Relaxed point defects in Cs11TlBi4O12 (R3)

Each is one defect in a periodic cell, named by the atoms that it adds and removes. Nearby atoms may have rearranged, and its site needn't be the most stable one. Unless it was free, the lattice is the bulk crystal's, which may come from another functional.

One O vacancy (Bi8Cs22O23Tl2, charge +2), loosely relaxed in r2SCAN:
55
Lattice="-6.5067 11.2699 0 6.5067 11.2699 0 -6.5067 3.7566 -10.8246" pbc="T T T"
O -8.039 17.687 -10.694
Cs 0.007 15.077 -10.494
Cs -6.696 7.648 -9.573
Cs -3.293 12.885 -9.619
Cs -9.554 13.26 -9.571
Tl -6.335 18.933 -9.637
Cs -6.258 22.809 -8.373
Cs -3.326 16.401 -8.316
Cs -3.512 5.946 -8.226
O -3.048 21.758 -8.208
O -4.622 8.999 -8.137
O -5.451 14.037 -8.143
Cs -6.541 11.257 -7.809
O -1.406 13.934 -7.798
O -4.785 3.081 -7.681
O -0.243 16.862 -7.681
Bi -3.845 20.18 -7.242
Bi -3.26 9.543 -6.7
Bi -6.608 14.931 -6.692
Bi 0.001 15.034 -6.742
O -4.858 21.18 -5.817
O -3.148 7.749 -5.697
O -5.144 15.961 -5.68
Cs -6.163 7.69 -5.553
Cs -3.465 13.414 -5.603
Cs -3.332 23.935 -5.607
O -4.634 10.528 -5.422
O -6.805 13.251 -5.409
Cs -0.109 7.402 -4.968
Cs -3.265 5.323 -4.185
Cs -0.295 11.412 -4.087
Tl -6.229 11.479 -4.053
Cs -3.019 16.994 -4.088
Cs -3.32 8.984 -2.839
Cs 2.821 9.655 -2.829
O 1.938 12.677 -2.841
Cs -6.041 15.165 -2.779
O 1.094 17.908 -2.808
O -2.902 14.486 -2.735
O -1.387 6.387 -2.377
Cs 0.047 15.062 -2.432
O -0.219 9.324 -2.265
O 1.72 6.867 -2.242
Bi 3.285 13.251 -1.382
Bi -0.097 18.781 -1.368
Bi -0.01 7.501 -1.302
Bi -3.001 13.126 -1.195
O 3.416 11.456 -0.377
O -4.7 13.818 -0.272
Cs 2.983 17.135 -0.329
O 1.347 19.829 -0.334
Cs 0.334 11.495 -0.06
O 1.98 14.258 -0.058
Cs -3.228 16.585 -0.06
O -0.249 17.153 -0.043

One O vacancy (Bi8Cs22O23Tl2, charge +1, atomic moments summing to 0.6 μB), relaxed in r2SCAN:
55
Lattice="-6.5067 11.2699 0 6.5067 11.2699 0 -6.5067 3.7566 -10.8246" pbc="T T T"
Cs -0.016 15.034 -10.488
Cs -6.724 7.645 -9.572
Cs -3.26 12.893 -9.605
Cs -9.543 13.291 -9.59
Tl -6.503 18.778 -9.601
Cs -3.534 5.931 -8.301
Cs -3.377 16.497 -8.307
Cs -6.129 22.663 -8.312
O -4.594 8.953 -8.152
O -5.449 14.081 -8.168
O -9.432 10.786 -8.11
Cs -6.474 11.282 -7.84
O -1.38 13.883 -7.796
O -4.777 3.116 -7.705
O -0.271 16.84 -7.707
Bi -3.313 20.473 -6.858
Bi 0.002 15.022 -6.754
Bi -3.228 9.518 -6.722
Bi -6.613 14.946 -6.704
O -3.086 7.725 -5.719
O -5.154 16.002 -5.714
O -4.778 21.336 -5.708
Cs -6.124 7.637 -5.558
Cs -3.473 13.41 -5.62
Cs -3.305 24.053 -5.577
O -4.587 10.497 -5.423
O -6.737 13.269 -5.409
Cs -0.029 7.484 -5.044
Cs -3.259 5.345 -4.133
Tl -6.26 11.412 -4.107
Cs -0.273 11.418 -4.12
Cs -3.03 17.023 -4.126
Cs -3.335 8.942 -2.829
Cs 2.843 9.678 -2.818
O 1.918 12.676 -2.823
O -3.006 14.505 -2.814
Cs -6.099 15.187 -2.822
O 1.063 17.863 -2.794
Cs -0.018 15.021 -2.404
O -1.415 6.381 -2.325
O 1.7 6.865 -2.266
O -0.254 9.313 -2.292
Bi 3.254 13.26 -1.359
Bi -0.015 7.509 -1.301
Bi -3.179 13.059 -1.349
Bi -0.114 18.736 -1.338
O 3.424 11.464 -0.357
O -4.82 13.815 -0.347
O 1.346 19.789 -0.328
Cs 0.305 11.465 -0.112
O 1.911 14.215 -0.057
Cs -3.252 16.517 -0.12
Cs 2.921 17.092 -0.139
O -1.688 13.751 -0.044
O -0.247 17.106 -0.021

One Cs vacancy (Bi8Cs21O24Tl2, charge -1), relaxed in r2SCAN:
55
Lattice="-6.5067 11.2699 0 6.5067 11.2699 0 -6.5067 3.7566 -10.8246" pbc="T T T"
Cs -0.023 15.057 -10.411
Cs -9.471 13.231 -9.567
Tl -6.483 18.796 -9.631
Cs -6.795 7.565 -9.494
Cs -3.255 13.245 -9.413
Cs -3.493 5.935 -8.287
Cs -6.07 22.599 -8.295
O -4.587 8.915 -8.193
O -2.971 21.956 -8.221
O -5.628 14.031 -8.137
Cs -6.508 11.23 -7.809
O -4.624 3.075 -7.656
O -0.022 16.774 -7.725
O -1.189 13.75 -7.63
Bi -3.233 9.519 -6.759
Bi -3.145 20.511 -6.753
Bi -6.72 14.95 -6.657
Bi 0.164 14.998 -6.695
O -4.799 21.254 -5.76
O -3.037 7.74 -5.729
Cs -6.152 7.67 -5.569
Cs -3.59 13.417 -5.601
O -5.293 15.962 -5.58
Cs -3.245 23.966 -5.567
O -4.554 10.49 -5.446
O -6.836 13.291 -5.359
O -1.656 21.212 -5.44
Cs -0.003 7.49 -5.089
Cs -3.086 17.014 -4.275
Cs -3.261 5.375 -4.162
Tl -6.51 11.229 -4.161
Cs -0.213 11.409 -4.184
Cs -3.355 9.008 -2.873
Cs 2.956 9.695 -2.871
O 1.928 12.763 -2.908
O -3.031 14.526 -2.805
Cs -6.142 15.114 -2.812
O 1.071 17.907 -2.798
Cs -0.048 15.069 -2.451
O 1.697 6.883 -2.351
O -1.42 6.388 -2.315
O -0.301 9.338 -2.307
Bi 3.233 13.329 -1.41
Bi 0.009 7.532 -1.342
Bi -3.173 13.073 -1.344
Bi -0.104 18.783 -1.341
O 3.448 11.501 -0.499
O -4.812 13.801 -0.319
O 1.369 19.816 -0.329
O 1.805 14.289 -0.213
Cs 2.922 17.096 -0.168
Cs 0.386 11.529 -0.056
O -1.678 13.777 -0.055
Cs -3.284 16.552 -0.149
O -0.278 17.135 -0.055

One Bi vacancy (Bi7Cs22O24Tl2, charge -3), loosely relaxed in r2SCAN:
55
Lattice="-6.5067 11.2699 0 6.5067 11.2699 0 -6.5067 3.7566 -10.8246" pbc="T T T"
O -4.572 17.946 -10.79
Cs -0.01 14.983 -10.507
Cs -9.519 13.396 -9.755
Cs -3.272 12.851 -9.569
Tl -6.529 18.761 -9.607
Cs -6.79 7.731 -9.521
O -9.229 11.068 -8.706
Cs -3.584 5.926 -8.296
Cs -3.372 16.536 -8.282
O -4.58 8.928 -8.197
O -5.416 14.124 -8.205
Cs -5.786 22.399 -8.178
O -4.848 3.235 -7.824
O -1.45 13.929 -7.788
O -0.387 16.87 -7.7
Cs -6.632 11.188 -7.611
Bi -3.118 9.442 -6.807
Bi -0.026 15.04 -6.774
Bi -6.593 15.015 -6.75
Cs -3.181 23.302 -5.854
O -3.017 7.633 -5.799
O -5.087 16.082 -5.8
Cs -6.235 7.868 -5.562
Cs -3.559 13.356 -5.583
O 1.073 10.151 -5.524
O -4.257 10.46 -5.389
O -6.682 13.447 -5.395
Cs 0.04 7.624 -5.103
O -7.733 10.098 -4.751
Cs -3.267 5.317 -4.193
Cs -3.03 17.108 -4.179
Cs -0.462 11.456 -3.979
Tl -6.234 11.376 -3.89
Cs 2.838 9.692 -3.117
Cs -3.374 8.906 -2.896
Cs -6.102 15.148 -2.911
O 0.949 17.812 -2.895
O -3.008 14.623 -2.766
O 1.864 12.677 -2.695
Cs 0.009 15 -2.409
O -1.417 6.253 -2.282
O 1.688 6.869 -2.305
O -0.468 9.247 -2.058
Bi -3.222 13.12 -1.359
Bi -0.19 18.686 -1.401
Bi 3.258 13.249 -1.31
Bi -0.027 7.399 -1.247
O 1.267 19.82 -0.509
O 3.461 11.468 -0.282
O -4.824 13.896 -0.303
Cs 0.336 11.418 -0.129
O -1.683 13.746 -0.056
Cs -3.279 16.533 -0.143
O -0.279 17.039 -0.078
Cs 2.95 17.153 -0.078

One Bi vacancy (Bi7Cs22O24Tl2, charge -2, atomic moments summing to 0.9 μB), loosely relaxed in r2SCAN:
55
Lattice="-6.5067 11.2699 0 6.5067 11.2699 0 -6.5067 3.7566 -10.8246" pbc="T T T"
O -4.572 17.949 -10.823
Cs -0.014 15.003 -10.528
Cs -9.519 13.386 -9.746
Cs -3.278 12.842 -9.568
Tl -6.524 18.76 -9.601
Cs -6.759 7.699 -9.528
O -9.371 11.067 -8.576
Cs -3.568 5.932 -8.294
Cs -3.368 16.514 -8.292
Cs -5.92 22.558 -8.254
O -4.577 8.938 -8.193
O -5.424 14.094 -8.192
O -4.829 3.214 -7.865
O -1.419 13.892 -7.791
O -0.377 16.855 -7.707
Cs -6.596 11.175 -7.56
Bi -3.119 9.452 -6.804
Bi 0.002 15.025 -6.796
Bi -6.601 15.002 -6.748
O -3.014 7.647 -5.788
O -5.112 16.089 -5.796
Cs -3.159 23.464 -5.734
O 1.138 10.162 -5.585
Cs -3.556 13.367 -5.583
Cs -6.242 7.859 -5.541
O -4.279 10.476 -5.405
O -6.704 13.434 -5.389
Cs 0.012 7.54 -5.083
O -7.747 10.14 -4.779
Cs -3.289 5.32 -4.203
Cs -3.027 17.075 -4.174
Cs -0.426 11.433 -3.989
Tl -6.228 11.384 -3.881
Cs 2.937 9.679 -3.047
Cs -3.388 8.921 -2.9
Cs -6.108 15.135 -2.901
O 0.977 17.814 -2.856
O -2.994 14.585 -2.771
O 1.851 12.649 -2.724
Cs -0.002 15.003 -2.411
O -1.424 6.28 -2.312
O 1.681 6.886 -2.327
O -0.452 9.266 -2.123
Bi -3.206 13.096 -1.351
Bi -0.171 18.697 -1.38
Bi -0.033 7.425 -1.281
Bi 3.249 13.234 -1.34
O 1.293 19.801 -0.456
O 3.451 11.455 -0.309
O -4.811 13.879 -0.312
Cs 0.333 11.411 -0.123
Cs -3.279 16.532 -0.145
O -0.274 17.056 -0.057
Cs 2.915 17.111 -0.129
O -1.676 13.739 -0.048

One interstitial O atom (Bi8Cs22O25Tl2, charge -2), relaxed in r2SCAN:
57
Lattice="-6.5067 11.2699 0 6.5067 11.2699 0 -6.5067 3.7566 -10.8246" pbc="T T T"
Cs -0.137 15.072 -10.669
O -4.843 18.046 -10.654
Cs -6.749 7.656 -9.587
Cs -3.307 12.884 -9.566
Cs -9.52 13.216 -9.544
Tl -6.567 18.79 -9.487
Cs -3.572 5.845 -8.344
O -4.527 8.827 -8.263
Cs -3.438 16.538 -8.324
Cs -6.086 22.657 -8.314
O -9.437 10.69 -8.229
O -5.482 14.094 -8.224
O -1.395 13.834 -7.765
O -0.318 16.825 -7.758
O -4.797 3.105 -7.707
Cs -6.384 11.198 -7.596
Bi -2.937 9.274 -6.985
Bi -6.651 14.972 -6.763
Bi -0.022 15.023 -6.772
Bi -3.187 20.567 -6.718
O -2.957 7.528 -5.842
O -5.194 16.059 -5.776
O -4.842 21.367 -5.773
O -3.987 10.436 -5.654
Cs -6.058 7.823 -5.595
Cs -3.594 13.296 -5.564
O -6.711 13.337 -5.475
O -1.723 21.249 -5.393
Cs -3.215 24.029 -5.371
Cs 0.024 7.492 -5.068
Cs -0.277 11.414 -4.17
Cs -3.275 5.33 -4.139
Cs -3.081 16.982 -4.141
Tl -6.645 11.349 -3.909
Cs -3.378 9.016 -3.006
Cs -6.259 14.971 -2.861
Cs 2.972 9.808 -2.817
O -3.019 14.479 -2.809
O 1.046 17.889 -2.827
O -1.659 1.182 -2.664
O 1.753 12.69 -2.69
O -1.394 6.31 -2.326
O 1.71 6.926 -2.292
O -0.389 9.289 -2.343
Cs -0.022 15.027 -2.301
Bi 3.274 13.226 -1.357
Bi -0.116 18.814 -1.383
Bi -0.032 7.516 -1.337
Bi -3.221 13.029 -1.35
O -4.867 13.794 -0.365
O 1.372 19.833 -0.373
O 3.289 11.485 -0.204
Cs -3.266 16.496 -0.176
Cs 2.866 17.03 -0.163
Cs 0.289 11.506 -0.144
O -0.315 17.209 -0.057
O -1.768 13.734 -0.029

One interstitial O atom (Bi8Cs22O25Tl2, charge -1, atomic moments summing to 0.8 μB), loosely relaxed in r2SCAN:
57
Lattice="-6.5067 11.2699 0 6.5067 11.2699 0 -6.5067 3.7566 -10.8246" pbc="T T T"
O -4.61 18.044 -10.769
Cs -0.127 15.079 -10.663
Cs -6.739 7.649 -9.594
Tl -6.523 18.82 -9.596
Cs -3.307 12.826 -9.542
Cs -9.547 13.246 -9.53
Cs -3.572 5.867 -8.31
Cs -3.404 16.48 -8.305
Cs -6.083 22.668 -8.303
O -4.55 8.86 -8.235
O -9.453 10.726 -8.209
O -5.486 14.086 -8.225
O -1.408 13.845 -7.771
O -0.307 16.821 -7.774
O -4.8 3.104 -7.687
Cs -6.431 11.212 -7.668
Bi -3.036 9.361 -6.901
Bi -6.652 14.958 -6.764
Bi -0.032 15.027 -6.772
Bi -3.168 20.59 -6.714
O -2.97 7.587 -5.819
O -5.195 16.045 -5.788
O -4.84 21.346 -5.771
Cs -6.1 7.797 -5.584
O -4.177 10.43 -5.556
Cs -3.603 13.305 -5.555
O -6.729 13.311 -5.48
O -1.715 21.305 -5.374
Cs -3.272 24.048 -5.398
Cs 0.013 7.474 -5.069
Cs -3.256 5.34 -4.157
Cs -0.314 11.36 -4.2
Cs -3.089 16.983 -4.156
Tl -6.655 11.377 -4
Cs -3.387 9.01 -2.957
Cs -6.198 15.009 -2.852
Cs 2.939 9.721 -2.85
O -2.979 14.494 -2.796
O 1.061 17.882 -2.817
O 1.704 12.618 -2.712
O -1.582 1.393 -2.563
Cs -0.015 15.038 -2.41
O -1.394 6.306 -2.329
O 1.715 6.927 -2.3
O -0.379 9.281 -2.33
Bi 3.184 13.138 -1.356
Bi -0.113 18.766 -1.364
Bi -0.026 7.499 -1.337
Bi -3.15 13.059 -1.325
O 1.351 19.808 -0.352
O -4.786 13.805 -0.322
O 3.236 11.398 -0.237
Cs -3.282 16.518 -0.175
Cs 2.935 17.103 -0.169
Cs 0.226 11.401 -0.136
O -0.288 17.129 -0.057
O -1.666 13.784 -0.026

One interstitial Cs atom (Bi8Cs23O24Tl2, charge +1), loosely relaxed in r2SCAN:
57
Lattice="-6.5067 11.2699 0 6.5067 11.2699 0 -6.5067 3.7566 -10.8246" pbc="T T T"
O -4.803 17.894 -10.757
O -6.916 20.807 -10.817
Cs -3.776 20.776 -10.817
Cs -0.08 15.008 -10.377
Cs -6.813 7.673 -9.601
Cs -9.636 13.2 -9.554
Tl -6.721 18.731 -9.548
Cs -3.329 12.823 -9.362
Cs -3.628 5.882 -8.383
Cs -3.493 16.573 -8.319
Cs -6.285 22.636 -8.23
O -4.768 8.986 -8.078
O -5.518 14.142 -8.145
O -3.169 22.045 -8.066
O -1.297 14.076 -7.868
O -4.714 3.25 -7.684
Cs -6.67 11.213 -7.733
O -0.212 16.972 -7.693
Bi -2.922 9.239 -7.182
Bi 0.057 15.157 -6.755
Bi -3.393 20.534 -6.663
Bi -6.567 14.756 -6.496
O -3.219 11.189 -6.418
O -5.229 16.107 -5.7
O -5.06 21.272 -5.674
Cs -6.245 7.763 -5.566
Cs -3.167 13.962 -5.638
Cs -3.579 23.982 -5.636
O -3.227 8.092 -5.485
O -1.962 21.166 -5.293
O -6.174 13.071 -5.25
Cs -0.165 7.451 -4.991
Tl -4.719 11.179 -4.742
Cs -3.419 5.416 -4.174
Cs -0.529 11.295 -4.113
Cs -3.108 17.255 -4.058
Cs -7.629 11.48 -3.226
O 1.805 12.672 -2.798
Cs -6.139 15.213 -2.808
Cs 2.454 9.583 -2.722
O -3.068 14.69 -2.709
O 0.937 17.836 -2.738
Cs -3.361 8.726 -2.566
Cs -0.114 15.014 -2.395
O -1.586 6.268 -2.196
O 1.508 6.775 -2.198
O -0.455 9.214 -2.119
Bi -3.267 13.088 -1.419
Bi 3.063 13.337 -1.298
Bi -0.262 18.694 -1.291
Bi -0.18 7.392 -1.172
O 3.455 11.516 -0.405
O -4.933 13.741 -0.386
O 1.168 19.754 -0.25
Cs -3.384 16.508 -0.149
Cs 0.204 11.408 -0.039
O -1.813 13.664 -0.025

One interstitial Tl atom (Bi8Cs22O24Tl3, charge +3), loosely relaxed in r2SCAN:
57
Lattice="-6.5067 11.2699 0 6.5067 11.2699 0 -6.5067 3.7566 -10.8246" pbc="T T T"
O -4.554 18.13 -10.693
Cs -0.035 14.981 -10.518
Tl -6.529 18.785 -10.198
Cs -6.819 7.603 -9.606
Cs -3.237 12.877 -9.625
Cs -9.568 13.226 -9.547
Cs -3.825 5.733 -8.445
Cs -3.376 16.455 -8.247
Cs -6.081 22.646 -8.22
O -4.593 8.711 -8.134
O -9.416 10.787 -8.088
O -5.32 14.077 -8.027
Cs -6.45 11.115 -7.756
O -0.317 16.746 -7.819
O -1.479 13.818 -7.744
O 1.627 14.27 -7.72
Tl -7.073 18.112 -7.461
Bi -3.099 9.427 -6.94
Bi -6.897 14.697 -6.889
Bi -0.071 14.972 -6.768
Bi -3.131 20.609 -6.64
O -2.311 7.523 -6.246
O -6.147 16.576 -6.129
Cs -6.146 7.599 -5.596
Cs -3.544 13.18 -5.601
O -4.727 21.415 -5.603
Cs -3.301 24.049 -5.489
O -4.297 10.08 -5.376
O -6.606 13.413 -5.29
O -1.571 21.218 -5.349
Cs 0.193 7.881 -4.453
Cs -3.012 5.461 -4.155
Tl -6.404 11.154 -4.167
Cs -3.204 17.077 -4.179
Cs -0.23 11.469 -4.019
O -2.993 14.607 -2.874
Cs 3.068 9.773 -2.754
Cs -0.007 15.11 -2.826
Cs -6.168 15.151 -2.829
O 1.173 17.811 -2.761
Cs -3.309 8.995 -2.722
O 1.843 12.817 -2.691
O -1.327 6.403 -2.1
O 1.757 6.961 -2.121
O -0.288 9.336 -1.998
Bi -3.145 13.12 -1.469
Bi -0.073 18.673 -1.386
Bi 3.22 13.373 -1.294
Bi 0.063 7.52 -1.043
O -4.777 13.799 -0.442
O 3.43 11.598 -0.309
O 1.301 19.74 -0.33
O -1.583 13.718 -0.113
Cs -3.363 16.521 -0.126
Cs 3.022 17.191 -0.064
Cs 0.353 11.384 -0.031
O -0.367 17.035 -0.001

One interstitial Tl atom (Bi8Cs22O24Tl3, charge +1), loosely relaxed in r2SCAN:
57
Lattice="-6.5067 11.2699 0 6.5067 11.2699 0 -6.5067 3.7566 -10.8246" pbc="T T T"
O -6.733 20.906 -10.769
O -4.946 17.659 -10.607
Cs -0.079 15.033 -10.405
Cs -6.841 7.698 -9.53
Cs -3.204 12.83 -9.546
Cs -9.466 13.555 -9.456
Tl -7.026 17.01 -9.183
Tl -5.561 19.634 -9.222
O -6.334 14.736 -8.437
O -9.408 10.832 -8.276
Cs -3.91 5.927 -8.192
O -4.685 8.966 -8.215
Cs -3.401 16.439 -8.152
Cs -5.992 22.964 -8.209
Cs -6.514 11.419 -7.865
O -1.516 13.92 -7.665
O -0.39 16.859 -7.636
O 1.611 14.428 -7.492
Bi -3.277 9.511 -6.809
Bi -3.098 20.661 -6.807
Bi -0.147 15.076 -6.61
Bi -6.816 15.115 -6.423
O -3.092 7.724 -5.797
O -4.735 21.428 -5.81
O -5.064 15.943 -5.745
Cs -6.222 7.732 -5.502
O -6.631 13.24 -5.546
O -1.611 21.353 -5.481
O -4.558 10.47 -5.449
Cs -3.578 13.314 -5.435
Cs -3.228 24.058 -5.442
Cs 0.018 7.547 -5.23
Cs -0.193 11.436 -4.268
Cs -3.379 5.376 -4.201
Tl -6.468 11.249 -4.18
Cs -2.957 16.923 -4.093
Cs -3.352 9.015 -2.98
Cs 3.06 9.652 -2.98
Cs -6.106 15.068 -2.79
O -0.208 9.103 -2.707
O 1.924 12.659 -2.689
O 1.106 17.879 -2.689
O -2.995 14.409 -2.635
O -1.281 6.179 -2.48
O 1.851 6.757 -2.244
Cs -0.116 14.918 -2.096
Bi 0.049 7.431 -1.512
Bi -3.509 12.797 -1.446
Bi -0.061 18.793 -1.266
Bi 3.101 13.244 -1.11
Cs 0.414 10.941 -0.549
Cs -3.309 6.185 -0.341
O 3.447 11.4 -0.268
O 1.415 19.857 -0.295
O -4.889 13.762 -0.245
O -1.865 12.712 -0.14
Cs -3.207 16.35 -0.091

One interstitial Tl atom (Bi8Cs22O24Tl3, charge +2, atomic moments summing to 0.8 μB), loosely relaxed in r2SCAN:
57
Lattice="-6.5067 11.2699 0 6.5067 11.2699 0 -6.5067 3.7566 -10.8246" pbc="T T T"
O -4.471 18.122 -10.804
Cs -0.024 14.99 -10.551
Tl -6.491 18.913 -10.07
Cs -6.827 7.622 -9.639
Cs -3.239 12.862 -9.628
Cs -9.534 13.24 -9.551
Cs -3.875 5.76 -8.488
Cs -3.388 16.466 -8.282
Cs -6.094 22.656 -8.289
O -4.614 8.729 -8.131
O -9.447 10.767 -8.117
O -5.268 14.057 -7.988
Cs -6.472 11.108 -7.755
O -1.453 13.8 -7.757
O -0.34 16.744 -7.845
O 1.644 14.288 -7.726
Tl -7.243 17.849 -7.302
Bi -3.146 9.422 -6.879
Bi -6.795 14.65 -6.763
Bi -0.065 14.978 -6.784
Bi -3.173 20.577 -6.678
O -2.512 7.567 -6.041
O -5.976 16.38 -5.834
Cs -6.143 7.569 -5.616
Cs -3.534 13.189 -5.586
O -4.749 21.412 -5.63
Cs -3.294 24.022 -5.509
O -4.4 10.172 -5.391
O -1.602 21.164 -5.401
O -6.592 13.252 -5.246
Cs 0.182 7.877 -4.459
Cs -3.217 17.047 -4.196
Cs -3.037 5.423 -4.097
Tl -6.416 11.072 -4.132
Cs -0.209 11.482 -4.021
O -3.012 14.602 -2.889
Cs -3.262 9.007 -2.787
Cs 3.064 9.767 -2.772
Cs -6.158 15.14 -2.838
O 1.198 17.874 -2.818
O 1.884 12.794 -2.741
Cs -0.005 15.131 -2.706
O -1.324 6.432 -2.078
O 1.767 6.979 -2.118
O -0.255 9.382 -1.996
Bi -3.139 13.117 -1.468
Bi -0.049 18.811 -1.48
Bi 3.283 13.338 -1.346
Bi 0.078 7.558 -1.055
O -4.789 13.799 -0.444
O 1.368 19.811 -0.385
O 3.447 11.564 -0.323
O -1.592 13.769 -0.168
O -0.424 17.194 -0.165
Cs -3.33 16.529 -0.135
Cs 2.991 17.197 -0.101
Cs 0.358 11.482 -0.024

One interstitial Bi atom (Bi9Cs22O24Tl2, charge +3), loosely relaxed in r2SCAN:
57
Lattice="-6.5067 11.2699 0 6.5067 11.2699 0 -6.5067 3.7566 -10.8246" pbc="T T T"
Cs 0.011 15.211 -10.496
O -6.622 20.812 -10.425
Tl -6.36 18.412 -9.799
Cs -6.736 7.711 -9.651
Cs -9.422 13.591 -9.614
Cs -3.132 12.993 -9.463
Cs -5.885 23.48 -8.331
Cs -3.519 6.13 -8.204
O -5.436 14.052 -8.156
Cs -3.326 16.517 -8.216
O -3.12 22.278 -8.139
O -4.803 8.938 -8.014
Bi -7.047 20.445 -7.851
Cs -6.708 11.378 -7.846
O -4.751 3.462 -7.658
O -0.34 17.098 -7.683
O -1.392 14.168 -7.539
Bi -3.295 20.564 -7.049
Bi -3.547 10.025 -6.848
Bi -6.575 14.952 -6.694
Bi 0.043 15.364 -6.64
O -5.424 20.799 -6.508
O -2.078 8.457 -6.435
O -5.077 15.914 -5.657
Cs -3.28 24.113 -5.545
Cs -6.395 7.778 -5.431
O -6.796 13.276 -5.414
Cs -3.506 13.433 -5.43
O -2.228 21.191 -5.405
O -4.684 10.179 -5.138
Cs 0.07 7.175 -4.752
Cs -0.246 11.189 -4.169
Tl -6.667 11.292 -4.141
Cs -2.995 17.034 -4.064
Cs -3.314 5.328 -4.013
O 1.908 12.56 -2.805
Cs -6.069 15.049 -2.785
Cs -3.386 8.94 -2.744
Cs 2.977 9.549 -2.737
O -2.909 14.57 -2.669
O 1.059 17.745 -2.556
Cs 0.018 14.938 -2.529
O -1.42 6.256 -2.26
O -0.275 9.181 -2.28
O 1.693 6.748 -2.138
Bi 3.264 13.206 -1.406
Bi -3.077 13.051 -1.309
Bi -0.042 7.416 -1.219
Bi -0.102 18.624 -1.102
O 3.505 11.472 -0.352
O 1.33 19.872 -0.316
Cs 0.443 11.215 -0.188
O -4.645 13.809 -0.231
O 1.933 14.235 -0.077
Cs -3.274 16.52 -0.088
Cs 2.978 17.135 -0.078
O -1.461 13.571 -0.01

One interstitial Bi atom (Bi9Cs22O24Tl2, charge +2, atomic moments summing to 0.7 μB), loosely relaxed in r2SCAN:
57
Lattice="-6.5067 11.2699 0 6.5067 11.2699 0 -6.5067 3.7566 -10.8246" pbc="T T T"
Cs 0.006 15.196 -10.499
O -6.582 20.794 -10.331
Tl -6.284 18.251 -9.801
Cs -6.73 7.725 -9.655
Cs -9.416 13.612 -9.625
Cs -3.129 12.964 -9.466
Cs -3.308 16.525 -8.292
Cs -5.883 23.483 -8.327
Cs -3.478 6.151 -8.24
O -5.439 14.068 -8.18
O -9.6 11.026 -8.137
O -4.761 8.954 -8.018
Cs -6.705 11.377 -7.826
O -0.342 17.13 -7.675
Bi -7.018 20.401 -7.706
O -4.74 3.51 -7.643
O -1.385 14.201 -7.56
Bi -3.353 20.62 -6.999
Bi -3.555 10.059 -6.799
Bi -6.573 14.99 -6.725
Bi 0.04 15.393 -6.639
O -5.401 21.05 -6.359
O -2.131 8.531 -6.261
O -5.07 15.952 -5.691
Cs -3.296 24.128 -5.56
Cs -3.523 13.464 -5.465
Cs -6.406 7.803 -5.421
O -6.8 13.32 -5.44
O -2.188 21.213 -5.401
O -4.766 10.227 -5.121
Cs 0.083 7.196 -4.73
Cs -0.318 11.223 -4.139
Tl -6.69 11.339 -4.12
Cs -2.979 17.017 -4.056
Cs -3.346 5.302 -3.967
O 1.918 12.504 -2.864
Cs -3.413 8.917 -2.768
Cs 2.952 9.529 -2.773
Cs -6.08 15.066 -2.81
O -2.95 14.549 -2.727
Cs 0.012 14.875 -2.47
O 1.026 17.711 -2.522
O -1.418 6.248 -2.259
O -0.284 9.161 -2.267
O 1.694 6.734 -2.121
Bi 3.371 13.119 -1.528
Bi -3.187 13.001 -1.388
Bi -0.045 7.399 -1.205
Bi -0.105 18.577 -1.03
O 3.534 11.403 -0.398
O -4.723 13.81 -0.274
O 1.337 19.863 -0.314
Cs 0.477 11.215 -0.232
O 2.141 14.232 -0.237
O -1.595 13.468 -0.102
Cs -3.217 16.446 -0.086
Cs 2.98 17.108 -0.048

O in place of one Cs atom (Bi8Cs21O25Tl2, charge +1), loosely relaxed in r2SCAN:
56
Lattice="-6.5067 11.2699 0 6.5067 11.2699 0 -6.5067 3.7566 -10.8246" pbc="T T T"
O -8.141 17.417 -10.799
Cs -9.832 20.343 -10.816
Cs -0.039 15.01 -10.414
Cs -6.731 7.665 -9.506
Cs -3.225 12.92 -9.53
Cs -9.575 13.224 -9.549
Cs -3.505 5.952 -8.173
O -9.49 10.786 -8.16
Cs -3.355 16.555 -8.233
Cs -6.13 22.611 -8.231
O -4.603 8.941 -8.112
O -5.347 14.117 -8.08
O -4.791 3.139 -7.746
Cs -6.496 11.309 -7.737
O -1.39 13.893 -7.709
O -0.287 16.834 -7.728
Bi -3.229 9.536 -6.686
Bi 0.028 15.045 -6.715
Bi -3.137 20.619 -6.684
Bi -6.537 15.006 -6.644
O -3.024 7.74 -5.69
O -4.797 21.345 -5.701
O -5.065 16.051 -5.636
Cs -6.147 7.709 -5.544
Cs -3.479 13.401 -5.498
Cs -3.256 24.072 -5.544
O -4.529 10.51 -5.356
O -1.649 21.32 -5.375
O -6.714 13.389 -5.321
Cs 0.011 7.551 -4.969
Cs -3.315 5.323 -4.096
Tl -6.477 11.292 -4.104
Cs -0.248 11.534 -4.078
Cs -2.892 17.136 -4.115
O -1.368 14.569 -2.96
Cs -3.327 8.953 -2.847
Cs 2.912 9.714 -2.846
O 1.911 12.682 -2.783
Cs -6.082 15.235 -2.835
O 1.156 17.92 -2.783
O -2.783 14.677 -2.55
O -1.396 6.34 -2.245
O 1.723 6.848 -2.223
O -0.284 9.314 -2.23
Bi 3.252 13.308 -1.397
Bi -0.147 18.716 -1.443
Bi 0.005 7.507 -1.257
Bi -3.126 12.971 -1.247
Tl -0.099 14.926 -1.065
O 3.409 11.599 -0.27
O -4.713 13.8 -0.327
O -0.387 16.935 -0.276
O 1.78 14.306 -0.202
O 1.199 19.686 -0.233
Cs 2.905 17.125 -0.094
Cs 0.384 11.358 -0.018
